Relaxed crystal structures

LaZnPO (P4/nmm), relaxed in r2SCAN:
{"group": "P4/nmm", "origin": 2, "cell": {"a": 4.028, "c": 8.94}, "sites": [["La", "2c", 0.25, 0.25, 0.3608], ["Zn", "2a", 0.75, 0.25, 0], ["P", "2c", 0.25, 0.25, 0.8388], ["O", "2b", 0.75, 0.25, 0.5]]}
